Relaxed structures: Fm-3m Na2Te(110) on Pm-3m BaSnO3(110)

2 cells of Na2Te(110) on 3 of BaSnO3(110), with [001] along [1-11]; the film is strained by −1.1% and −1.1% in the plane and +0.9% along its normal. The learned potential PET-MAD placed the film on the substrate, for up to three pairs of terminations. DFT then relaxed up to 6 Å on each side of the interface, with the rest of the substrate held and the rest of the film rigid, and the same atoms of each slab alone.

The interface (21 Ba, 32 Na, 63 O, 21 Sn and 16 Te atoms), relaxed in r2SCAN+rVV10:
153
Lattice="4.1233 5.8312 0 -8.2465 5.8312 0 0 0 53.76" pbc="T T F"
O -6.184 4.471 7.123
O -2.061 4.47 7.123
O 2.063 4.471 7.123
Ba -4.122 5.684 8.131
Ba 0.001 5.684 8.131
Ba -4.122 11.515 8.131
O 0.001 2.621 8.275
O -4.122 8.452 8.275
O 0.001 8.452 8.275
Sn -2.06 2.974 8.372
Sn 2.063 2.974 8.372
Sn -2.06 8.805 8.372
O -6.185 7.136 9.57
O -2.061 7.136 9.57
O 2.062 7.136 9.57
O -2.065 4.23 9.943
O 2.058 4.23 9.943
O -2.065 10.061 9.943
O -0.001 0.017 11.202
Sn -6.185 5.826 11.206
O -4.124 5.848 11.202
Sn -2.062 5.826 11.206
O -0.001 5.848 11.202
Sn 2.061 5.826 11.206
Ba -0.002 2.889 11.253
Ba -4.126 8.72 11.253
Ba -0.003 8.72 11.253
O -2.062 1.458 12.675
O -6.185 4.373 12.675
O -2.062 4.373 12.675
O 2.062 4.373 12.675
O -6.185 7.289 12.675
O -2.062 7.289 12.675
Ba 0 0 14.133
O -4.123 2.916 14.133
Sn -2.062 2.916 14.133
O 0 2.916 14.133
Sn 2.062 2.916 14.133
Ba -4.123 5.831 14.133
Ba 0 5.831 14.133
O -4.123 8.747 14.133
Sn -2.062 8.747 14.133
O -2.062 1.458 15.59
O -6.185 4.373 15.59
O -2.062 4.373 15.59
O 2.062 4.373 15.59
O -6.185 7.289 15.59
O -2.062 7.289 15.59
O 0 0 17.048
Ba -4.123 2.916 17.048
Ba 0 2.916 17.048
Sn -6.185 5.831 17.048
O -4.123 5.831 17.048
Sn -2.062 5.831 17.048
O 0 5.831 17.048
Sn 2.062 5.831 17.048
Ba -4.123 8.747 17.048
O -2.062 1.458 18.506
O -6.185 4.373 18.506
O -2.062 4.373 18.506
O 2.062 4.373 18.506
O -6.185 7.289 18.506
O -2.062 7.289 18.506
Ba 0 0 19.964
O -4.123 2.916 19.964
Sn -2.062 2.916 19.964
O 0 2.916 19.964
Sn 2.062 2.916 19.964
Ba -4.123 5.831 19.964
Ba 0 5.831 19.964
O -4.123 8.747 19.964
Sn -2.062 8.747 19.964
O -2.062 1.458 21.422
O -6.185 4.373 21.422
O -2.062 4.373 21.422
O 2.062 4.373 21.422
O -6.185 7.289 21.422
O -2.062 7.289 21.422
Ba 0.004 2.915 22.827
O -4.116 5.848 22.835
O -0.006 0.007 22.876
Sn -6.163 5.809 22.863
O -0.001 5.834 22.907
Sn 2.059 5.824 22.884
Sn -2.079 5.857 22.881
Ba -4.089 8.73 22.907
Ba -0.039 8.753 22.884
O -2.046 10.112 24.22
O -2.114 4.385 24.265
O -6.135 7.229 24.331
O 2.058 4.41 24.418
O 2.074 7.217 24.408
O -2.096 7.24 24.462
O 0 2.933 25.612
Sn -2.069 2.954 25.661
Ba -8.114 5.818 25.699
O 0.022 8.592 25.736
Sn -6.187 8.684 25.734
Ba -0.126 5.808 25.802
O -4.155 8.799 25.784
Sn -2.054 8.837 25.918
Ba -4.1 5.811 25.957
O -6.114 4.693 26.944
O -1.974 4.074 27.24
O -6.395 7.666 27.387
Na -0.083 3.093 28.2
Te 2.221 5.622 28.52
Te -1.997 7.398 28.459
Na -3.361 2.936 28.589
Na -6.763 5.825 28.669
Na -4.786 8.58 28.66
Na 1.072 4.05 31.244
Na -0.946 0.939 31.303
Na -5.136 3.817 31.313
Te -2.006 3.771 31.3
Na -2.989 6.63 31.275
Te -6.074 6.863 31.341
Na -3.014 2.397 33.872
Na -7.138 5.313 33.872
Na -0.969 5.294 33.87
Te 2.131 5.304 33.871
Na -5.093 8.21 33.87
Te -1.992 8.22 33.871
Na -0.969 0.921 36.446
Na -5.093 3.836 36.446
Te -1.992 3.847 36.447
Na 1.109 3.855 36.448
Te -6.115 6.762 36.447
Na -3.014 6.771 36.448
Na -3.014 2.397 39.024
Na -7.138 5.313 39.024
Na -0.969 5.294 39.022
Te 2.131 5.304 39.023
Na -5.093 8.21 39.022
Te -1.992 8.22 39.023
Na -0.969 0.921 41.598
Na -5.093 3.836 41.598
Te -1.992 3.847 41.599
Na 1.109 3.855 41.6
Te -6.115 6.762 41.599
Na -3.014 6.771 41.6
Na -3.002 2.414 44.167
Na -7.125 5.33 44.167
Na -0.984 5.276 44.168
Te 2.131 5.307 44.227
Na -5.107 8.192 44.168
Te -1.993 8.222 44.227
Na -0.871 1.054 46.635
Na 1.012 3.715 46.633
Na -4.995 3.969 46.635
Na -3.111 6.63 46.633
Te -1.989 3.843 46.709
Te -6.113 6.759 46.709

The strained slab of Fm-3m Na2Te(110) alone (32 Na and 16 Te atoms), relaxed in r2SCAN+rVV10:
48
Lattice="4.1233 5.8312 0 -8.2465 5.8312 0 0 0 32" pbc="T T F"
Te 2.104 5.23 7.026
Te -2.019 8.146 7.026
Na -0.901 5.356 7.1
Na 0.981 8.017 7.103
Na -5.025 8.272 7.1
Na -3.142 10.932 7.103
Te -2.021 3.777 9.509
Te -6.144 6.693 9.509
Na -1.011 0.831 9.567
Na -5.134 3.747 9.567
Na 1.093 3.8 9.567
Na -3.03 6.716 9.567
Na -3.044 2.326 12.136
Na -7.167 5.242 12.136
Na -0.999 5.223 12.135
Te 2.102 5.233 12.136
Na -5.122 8.138 12.135
Te -2.021 8.149 12.136
Na -0.999 0.849 14.711
Na -5.122 3.765 14.711
Te -2.021 3.775 14.712
Na 1.08 3.784 14.712
Te -6.144 6.691 14.712
Na -3.044 6.699 14.712
Na -3.044 2.326 17.288
Na -7.167 5.242 17.288
Na -0.999 5.223 17.287
Te 2.102 5.233 17.288
Na -5.122 8.138 17.287
Te -2.021 8.149 17.288
Na -0.999 0.849 19.863
Na -5.122 3.765 19.863
Te -2.021 3.775 19.863
Na 1.08 3.784 19.864
Te -6.144 6.691 19.863
Na -3.044 6.699 19.864
Na -3.031 2.343 22.432
Na -1.014 5.205 22.433
Na -7.154 5.258 22.432
Na -5.137 8.12 22.433
Te 2.101 5.236 22.491
Te -2.022 8.151 22.491
Na -0.901 0.982 24.899
Na 0.982 3.643 24.897
Na -5.024 3.898 24.899
Na -3.141 6.559 24.897
Te -2.019 3.772 24.974
Te -6.142 6.687 24.974
